Relaxed surfaces of BaZnSnS4 (Fdd2)

Miller indices refer to the conventional cell with roughly a = 21.5 Å, b = 22.0 Å, c = 12.7 Å. A slab's termination, or an adsorbate's site, needn't be the most stable one. Unless it was free, the lattice is the bulk crystal's, which may come from another functional.

A (231) slab (32 Ba, 128 S, 32 Sn and 32 Zn atoms), relaxed in r2SCAN+rVV10 with the first 104 atoms held:
224
Lattice="21.9506 0 0 0.0551 24.847 0 0 0 29.1341" pbc="T T F"
Sn 4.124 1.695 12.221
Zn 20.582 7.866 12.226
S 13.846 0.092 12.346
S 2.737 12.2 12.361
Zn 9.249 19.445 12.445
S 2.863 24.586 12.507
S 18.337 8.494 12.74
Zn 17.466 15.986 12.669
Ba 13.791 17.8 12.742
S 18.365 20.935 12.729
Ba 8.317 24.049 12.721
Ba 2.748 5.449 12.781
S 3.686 8.535 12.78
S 7.391 8.512 12.752
S 14.674 8.563 12.782
Ba 19.225 11.624 12.802
S 7.418 20.937 12.751
S 14.701 20.939 12.81
S 3.713 20.95 12.785
Sn 15.571 13.445 12.895
S 8.211 4.785 13.072
Sn 1.844 10.061 13.061
S 8.337 17.354 13.11
S 19.035 4.458 13.171
Zn 6.865 2.949 13.278
S 19.375 17.043 13.341
Sn 12.418 21.555 13.303
S 21.796 19.475 13.51
Zn 17.84 2.45 13.573
Sn 12.391 8.698 13.56
S 11.175 19.509 13.669
S 11.08 6.737 13.837
S 21.914 6.812 13.756
Zn 6.491 14.044 13.817
Zn 3.775 22.995 14.018
Ba 0.034 0.01 14.13
S 4.637 3.128 14.097
S 15.612 3.081 14.125
Ba 16.473 6.211 14.112
Ba 10.999 12.422 14.112
S 4.644 15.531 14.106
S 15.619 15.522 14.111
S 0.946 15.558 14.14
Ba 5.563 18.645 14.13
S 0.95 3.133 14.158
S 11.926 3.132 14.159
S 11.922 15.54 14.151
Sn 1.872 20.461 14.257
Sn 21.045 4.652 14.421
S 5.606 11.928 14.44
S 16.44 11.821 14.466
S 16.322 23.913 14.558
Zn 15.108 9.972 14.652
Sn 9.653 16.16 14.686
S 5.701 24.036 14.664
S 8.06 1.628 14.844
Sn 20.628 15.726 14.942
Zn 15.136 21.897 14.947
S 19.186 1.384 15.082
S 8.399 14.123 15.067
Zn 3.748 8.63 15.166
S 19.312 13.77 15.227
Zn 11.965 5.17 15.39
Ba 2.815 13.233 15.441
Ba 13.723 0.808 15.523
Ba 8.289 6.985 15.463
S 1.917 10.121 15.472
S 9.2 10.123 15.531
S 12.863 10.12 15.45
S 20.162 10.134 15.505
Ba 19.252 19.48 15.501
S 1.944 22.543 15.473
S 12.891 22.525 15.461
S 9.227 22.594 15.503
S 20.19 22.567 15.5
Sn 10.07 2.629 15.616
S 2.835 6.538 15.831
S 2.764 18.816 15.793
Sn 18.349 24.092 15.782
S 13.589 18.49 15.892
Sn 6.917 10.739 16.024
Zn 1.419 16.98 15.998
S 13.873 6.227 16.062
S 16.294 8.66 16.23
Zn 12.394 16.481 16.293
Sn 6.944 22.729 16.28
S 5.674 8.693 16.39
Zn 0.99 3.228 16.537
S 16.468 20.843 16.476
S 5.634 20.768 16.557
Zn 20.224 12.179 16.739
Ba 5.498 1.607 16.832
S 10.117 4.707 16.832
S 21.093 4.715 16.827
S 10.166 17.112 16.846
S 21.141 17.159 16.817
Ba 11.027 20.242 16.832
S 6.42 4.724 16.872
S 17.396 4.742 16.861
Ba 0.062 7.83 16.851
Ba 16.538 14.041 16.851
S 6.479 17.163 16.88
S 17.455 17.165 16.879
Sn 18.321 9.645 16.978
S 8.407 14.082 7.893
S 11.797 12.073 8.695
S 0.905 24.668 8.826
S 16.712 9.183 9.176
S 5.286 20.719 9.25
S 18.868 23.558 9.212
Sn 9.463 12.564 9.296
S 16.581 20.897 9.276
S 8.044 23.197 9.7
S 8.219 10.591 9.788
Ba 13.725 9.684 9.923
S 20.052 6.797 10.144
S 9.054 6.901 10.05
S 12.744 6.858 10.133
Ba 8.257 16.212 10.077
Zn 4.042 19.02 10.146
S 1.879 19.243 10.06
S 9.152 19.286 10.102
S 20.097 19.304 10.072
Ba 2.561 22.226 10.072
Ba 19.144 3.795 10.171
Sn 20.893 24.15 10.162
S 13.761 3.336 10.335
Sn 7.451 21.007 10.296
Zn 1.172 1.404 10.436
Zn 14.444 5.547 10.374
Sn 17.81 7.666 10.52
S 2.516 15.174 10.452
S 2.737 2.961 10.694
Zn 12.111 13.026 10.681
S 5.119 5.747 10.781
Sn 17.807 19.543 10.773
S 16.624 5.524 10.926
S 5.508 17.557 11.051
Zn 9.19 8.943 11.175
S 16.485 17.587 11.228
Ba 10.889 4.596 11.297
Ba 21.92 17.038 11.261
Ba 16.604 23.183 11.348
S 10.08 1.489 11.432
S 17.307 1.539 11.447
S 20.99 1.457 11.405
S 10.125 13.892 11.367
S 17.367 13.941 11.445
S 6.371 1.508 11.482
Sn 7.221 6.398 11.51
Ba 5.621 10.769 11.466
S 6.391 13.925 11.456
Zn 1.181 13.622 11.551
S 20.994 13.964 11.572
Zn 11.689 0.071 11.666
Sn 4.506 15.445 11.681
S 11.136 22.698 11.673
S 21.795 9.831 11.818
S 21.817 22.627 11.828
Sn 15.013 2.181 11.95
Zn 20.552 20.708 11.856
S 11.116 10.006 11.983
S 13.604 12.292 12.191
S 0.068 1.081 17.175
Sn 15.598 18.685 17.173
S 10.911 1.03 17.255
Sn 4.063 5.239 17.39
S 10.716 13.012 17.352
S 0.249 13.033 17.487
Zn 9.651 23.962 17.455
Sn 15.11 4.991 17.689
S 2.718 15.707 17.665
S 2.864 3.228 17.844
Zn 9.624 10.813 17.752
Ba 19.253 2.391 17.914
S 13.853 2.979 17.939
S 13.704 15.388 17.857
Zn 20.15 22.433 17.873
Sn 1.492 24.148 17.894
Sn 12.93 13.174 18.035
Zn 6.18 19.162 17.954
S 3.953 12.055 18.082
Ba 8.166 14.731 18.085
Ba 13.563 8.628 18.203
S 7.404 11.627 18.236
S 18.375 11.739 18.159
S 7.38 24.112 18.182
S 14.529 24.081 18.237
S 18.454 24.165 18.222
Zn 17.554 6.637 18.251
Ba 2.787 20.774 18.285
S 3.739 24.055 18.348
S 14.672 11.754 18.409
S 19.267 7.991 18.49
Sn 4.709 16.685 18.531
Zn 6.658 6.184 18.635
S 19.259 20.377 18.639
S 8.084 7.856 18.73
Sn 1.66 11.657 18.913
S 10.72 22.532 18.978
Zn 17.904 17.981 19.061
S 0.185 22.561 19.056
Zn 13.972 1.16 19.264
S 1.663 9.346 19.264
Ba 5.023 9.409 19.284
Ba 11.144 3.358 19.425
S 10.999 10.039 19.361
Ba 0.061 15.636 19.45
S 4.561 6.304 19.517
S 15.673 6.397 19.53
Ba 16.423 21.847 19.464
S 11.834 6.34 19.617
Zn 3.81 13.735 19.64
S 0.983 18.6 19.621
S 15.751 18.729 19.562
S 4.847 18.779 19.722
Sn 12.769 23.34 19.902
S 5.608 15.035 20.02
Sn 10.096 7.912 20.279
Sn 20.768 19.332 20.393
S 19.454 17.214 20.488
S 1.925 13.218 20.785
S 12.483 0.777 20.873
S 13.886 21.779 21.182

A (100) slab (8 Ba, 32 S, 8 Sn and 8 Zn atoms), relaxed in r2SCAN+rVV10 with the first 36 atoms held:
56
Lattice="12.6891 0 0 -6.3445 10.9339 0 0 0 29.8868" pbc="T T F"
S 4.713 2.711 11.571
S 1.68 8.221 11.677
Ba 6.364 5.427 12.248
Ba 6.384 0 12.27
Ba 12.685 0 12.27
Ba 0.02 5.507 12.291
S 8.024 2.713 12.862
S -1.631 8.223 12.968
S 4.927 8.175 13.248
S 1.37 2.751 13.3
Sn 3.698 2.734 13.768
Zn 2.716 8.193 13.816
Sn 9.539 2.719 14.691
Zn -3.175 8.21 14.654
S 4.787 0.934 14.938
S 4.81 4.524 14.943
S 1.615 6.401 14.948
S 7.978 6.409 14.916
S -4.742 9.989 14.933
S 1.637 9.991 14.944
S 11.151 0.942 14.971
S -1.57 4.522 14.954
Zn -0.003 2.743 15.233
Sn 6.366 8.186 15.195
Zn 5.888 2.726 16.071
Sn 0.526 8.201 16.118
S 8.099 2.708 16.639
S -1.802 8.218 16.587
S 1.541 2.756 16.919
S 4.852 8.18 17.025
Ba 3.192 0.04 17.596
Ba 3.212 5.467 17.617
Ba 9.513 5.467 17.617
Ba 3.192 10.894 17.638
S 4.852 2.754 18.21
S 1.541 8.178 18.316
S 1.729 8.174 7.816
Zn -0.174 8.166 8.921
S -1.497 9.965 9.526
S -1.502 6.356 9.622
S 4.775 6.44 9.606
Sn 3.117 8.21 9.722
S 4.717 10.07 9.703
Zn 6.072 8.254 9.856
Sn -2.535 8.208 10.741
S 7.816 8.25 11.273
S 10.988 2.783 18.613
Sn 0.637 2.741 19.146
Zn 9.244 2.787 20.031
Sn 6.29 2.743 20.165
S 7.89 4.603 20.184
S 1.67 0.889 20.265
S 7.947 0.973 20.281
S 1.676 4.498 20.361
Zn 2.998 2.699 20.965
S 4.901 2.707 22.071

A (100) slab (8 Ba, 32 S, 8 Sn and 8 Zn atoms), relaxed in r2SCAN+rVV10 with the first 32 atoms held:
56
Lattice="12.6891 0 0 -6.3445 10.9339 0 0 0 29.8868" pbc="T T F"
S 1.729 8.174 6.566
Zn -0.174 8.166 7.671
S -1.497 9.965 8.276
S -1.502 6.356 8.372
S 4.775 6.44 8.356
Sn 3.117 8.21 8.472
S 4.717 10.07 8.453
Zn 6.072 8.254 8.606
Sn -2.535 8.208 9.491
S 7.816 8.25 10.023
S 4.713 2.711 10.321
S 1.68 8.221 10.427
Ba 6.384 0 11.02
Ba 12.685 0 11.02
Ba 6.364 5.427 10.998
Ba 0.02 5.507 11.041
S 8.024 2.713 11.612
S -1.631 8.223 11.718
S 1.37 2.751 12.05
S 4.927 8.175 11.998
Sn 3.698 2.734 12.518
Zn 2.716 8.193 12.566
Sn 9.539 2.719 13.441
Zn -3.175 8.21 13.404
S 4.787 0.934 13.688
S 11.151 0.942 13.721
S -1.57 4.522 13.704
S 4.81 4.524 13.693
S 1.615 6.401 13.698
S 7.978 6.409 13.666
S -4.742 9.989 13.683
S 1.637 9.991 13.694
Zn 0.001 2.736 13.991
Sn 6.334 8.183 14.006
Zn 5.917 2.739 14.833
Sn 0.576 8.201 14.976
S 8.145 2.67 15.436
S -1.833 8.224 15.354
S 1.653 2.836 15.555
S 5.25 8.181 16.072
Ba 3.224 0.13 16.243
Ba 9.477 5.441 16.267
Ba 3.291 5.624 16.332
Ba 3.23 10.713 16.353
S 4.904 2.763 17.031
S 1.506 8.167 17.123
S 11.073 2.736 17.234
Sn 0.72 2.787 17.787
Zn 9.355 2.731 18.68
S 1.726 0.937 18.926
Sn 6.397 2.709 18.946
S 8.013 4.547 18.936
S 8.048 0.925 18.986
S 1.766 4.539 19.009
Zn 3.104 2.728 19.591
S 4.952 2.68 20.807

A (100) slab with H added as an adsorbate (8 Ba, 1 H, 32 S, 8 Sn and 8 Zn atoms, net moment 1 μB), relaxed in r2SCAN+rVV10 with the first 32 atoms held:
57
Lattice="-6.3445 10.9339 0 -6.3445 -10.9339 0 0 0 29.8868" pbc="T T F"
S -4.616 -2.76 6.566
Zn -6.519 -2.768 7.671
S -7.841 -0.969 8.276
S -7.847 -4.578 8.372
S -7.914 6.44 8.356
Sn -3.227 -2.724 8.472
S -1.627 -0.864 8.453
Zn -6.617 8.254 8.606
Sn -8.879 -2.725 9.491
S -4.873 8.25 10.023
S -7.976 2.711 10.321
S -4.665 -2.713 10.427
Ba -6.325 -5.427 11.041
Ba -6.305 0 11.02
Ba -0.004 0 11.02
Ba -6.325 5.427 10.998
S -4.665 2.713 11.612
S -7.976 -2.711 11.718
S -4.974 -8.183 12.05
S -7.762 8.175 11.998
Sn -8.991 2.734 12.518
Zn -3.629 -2.741 12.566
Zn -9.52 -2.724 13.404
Sn -3.151 2.719 13.441
S -7.914 -6.412 13.704
S -4.73 -4.533 13.698
S -11.086 -0.945 13.683
S -4.707 -0.943 13.694
S -7.902 0.934 13.688
S -1.538 0.942 13.721
S -7.879 4.524 13.693
S -4.711 6.409 13.666
Zn -6.354 -8.186 13.97
Sn -6.358 8.183 14.003
Sn -6.133 -2.729 14.676
Zn -6.784 2.723 14.82
S -4.567 2.654 15.427
S -4.741 -8.084 15.566
S -8.565 -2.711 15.624
S -7.55 8.174 16.027
Ba -9.561 0.149 16.245
Ba -3.124 -0.148 16.271
Ba -3.332 5.427 16.29
Ba -9.409 5.538 16.262
S -4.886 -2.775 16.952
S -7.812 2.755 17.024
S -1.67 2.752 17.246
Sn -5.68 -8.124 17.793
H -5.941 -2.725 17.78
Zn -3.388 2.682 18.69
S -4.708 0.866 18.933
S -4.605 -6.362 18.987
S -11.04 0.969 18.955
Sn -6.346 2.671 18.95
S -4.72 4.49 19.008
Zn -9.64 2.741 19.598
S -7.794 2.616 20.81

A (100) slab with H added as an adsorbate (8 Ba, 1 H, 32 S, 8 Sn and 8 Zn atoms, net moment 1 μB), relaxed in r2SCAN+rVV10 with the first 32 atoms held:
57
Lattice="-6.3445 10.9339 0 -6.3445 -10.9339 0 0 0 29.8868" pbc="T T F"
S -4.616 -2.76 6.566
Zn -6.519 -2.768 7.671
S -7.841 -0.969 8.276
S -7.847 -4.578 8.372
S -7.914 6.44 8.356
Sn -3.227 -2.724 8.472
S -1.627 -0.864 8.453
Zn -6.617 8.254 8.606
Sn -8.879 -2.725 9.491
S -4.873 8.25 10.023
S -7.976 2.711 10.321
S -4.665 -2.713 10.427
Ba -6.325 -5.427 11.041
Ba -6.305 0 11.02
Ba -0.004 0 11.02
Ba -6.325 5.427 10.998
S -4.665 2.713 11.612
S -7.976 -2.711 11.718
S -4.974 -8.183 12.05
S -7.762 8.175 11.998
Sn -8.991 2.734 12.518
Zn -3.629 -2.741 12.566
Zn -9.52 -2.724 13.404
Sn -3.151 2.719 13.441
S -7.914 -6.412 13.704
S -4.73 -4.533 13.698
S -11.086 -0.945 13.683
S -4.707 -0.943 13.694
S -7.902 0.934 13.688
S -1.538 0.942 13.721
S -7.879 4.524 13.693
S -4.711 6.409 13.666
Zn -6.344 -8.19 13.989
Sn -6.348 8.179 13.998
Zn -6.784 2.738 14.843
Sn -5.776 -2.724 14.975
S -8.184 -2.73 15.363
S -4.552 2.627 15.445
S -10.998 2.848 15.507
S -7.383 8.156 16.093
Ba -9.467 0.14 16.228
Ba -2.995 -0.256 16.349
Ba -3.269 5.401 16.304
Ba -9.404 5.647 16.325
S -7.833 2.814 17.005
S -4.83 -2.711 17.119
S -7.932 -8.076 17.173
Sn -5.613 -8.109 17.723
S -11.006 0.955 18.89
Sn -6.321 2.508 18.923
Zn -3.075 2.571 18.899
S -4.576 -6.379 18.987
S -4.559 4.236 19.029
H -1.739 0.347 19.549
S -3.085 0.447 19.587
Zn -9.618 2.726 19.581
S -7.775 2.758 20.798

A (100) slab (8 Ba, 32 S, 8 Sn and 8 Zn atoms), relaxed in HSE06+D4 with the first 32 atoms held:
56
Lattice="-6.3445 10.9339 0 -6.3445 -10.9339 0 0 0 29.8868" pbc="T T F"
S -4.616 -2.76 6.566
Zn -6.519 -2.768 7.671
S -7.841 -0.969 8.276
S -7.847 -4.578 8.372
S -7.914 6.44 8.356
Sn -3.227 -2.724 8.472
S -1.627 -0.864 8.453
Zn -6.617 8.254 8.606
Sn -8.879 -2.725 9.491
S -4.873 8.25 10.023
S -7.976 2.711 10.321
S -4.665 -2.713 10.427
Ba -6.325 -5.427 11.041
Ba -6.305 0 11.02
Ba -0.004 0 11.02
Ba -6.325 5.427 10.998
S -4.665 2.713 11.612
S -7.976 -2.711 11.718
S -4.974 -8.183 12.05
S -7.762 8.175 11.998
Sn -8.991 2.734 12.518
Zn -3.629 -2.741 12.566
Zn -9.52 -2.724 13.404
Sn -3.151 2.719 13.441
S -7.914 -6.412 13.704
S -4.73 -4.533 13.698
S -11.086 -0.945 13.683
S -4.707 -0.943 13.694
S -7.902 0.934 13.688
S -1.538 0.942 13.721
S -7.879 4.524 13.693
S -4.711 6.409 13.666
Zn -6.343 -8.201 14.007
Sn -6.347 8.184 13.989
Zn -6.759 2.742 14.821
Sn -5.763 -2.733 14.963
S -8.156 -2.709 15.353
S -4.523 2.674 15.428
S -11.006 2.836 15.54
S -7.45 8.18 16.035
Ba -9.454 0.136 16.224
Ba -3.198 5.439 16.238
Ba -3.108 -0.231 16.323
Ba -9.391 5.631 16.308
S -7.782 2.763 17.008
S -4.813 -2.766 17.093
S -7.934 -8.192 17.191
Sn -5.612 -8.145 17.752
Zn -3.3 2.732 18.668
S -10.96 0.94 18.879
S -4.634 0.927 18.929
Sn -6.273 2.71 18.893
S -4.67 4.546 18.88
S -4.577 -6.39 18.962
Zn -9.569 2.741 19.569
S -7.699 2.683 20.763

A (100) slab with H added as an adsorbate (8 Ba, 1 H, 32 S, 8 Sn and 8 Zn atoms, net moment 1 μB), relaxed in HSE06+D4 with the first 32 atoms held:
57
Lattice="-6.3445 10.9339 0 -6.3445 -10.9339 0 0 0 29.8868" pbc="T T F"
S -4.616 -2.76 6.566
Zn -6.519 -2.768 7.671
S -7.841 -0.969 8.276
S -7.847 -4.578 8.372
S -7.914 6.44 8.356
Sn -3.227 -2.724 8.472
S -1.627 -0.864 8.453
Zn -6.617 8.254 8.606
Sn -8.879 -2.725 9.491
S -4.873 8.25 10.023
S -7.976 2.711 10.321
S -4.665 -2.713 10.427
Ba -6.325 -5.427 11.041
Ba -6.305 0 11.02
Ba -0.004 0 11.02
Ba -6.325 5.427 10.998
S -4.665 2.713 11.612
S -7.976 -2.711 11.718
S -4.974 -8.183 12.05
S -7.762 8.175 11.998
Sn -8.991 2.734 12.518
Zn -3.629 -2.741 12.566
Zn -9.52 -2.724 13.404
Sn -3.151 2.719 13.441
S -7.914 -6.412 13.704
S -4.73 -4.533 13.698
S -11.086 -0.945 13.683
S -4.707 -0.943 13.694
S -7.902 0.934 13.688
S -1.538 0.942 13.721
S -7.879 4.524 13.693
S -4.711 6.409 13.666
Zn -6.352 -8.187 13.982
Sn -6.351 8.183 13.988
Sn -6.132 -2.729 14.652
Zn -6.764 2.724 14.804
S -4.542 2.658 15.422
S -4.708 -8.089 15.55
S -8.547 -2.708 15.622
S -7.561 8.175 15.99
Ba -3.123 -0.155 16.241
Ba -9.547 0.147 16.225
Ba -9.407 5.543 16.235
Ba -3.308 5.431 16.258
S -4.889 -2.773 16.912
S -7.811 2.757 17.001
S -1.645 2.75 17.2
Sn -5.669 -8.126 17.754
H -5.933 -2.729 17.754
Zn -3.357 2.685 18.67
S -4.613 -6.359 18.937
S -4.706 0.877 18.882
S -11.03 0.975 18.909
Sn -6.33 2.68 18.897
S -4.713 4.495 18.944
Zn -9.627 2.753 19.572
S -7.757 2.642 20.765
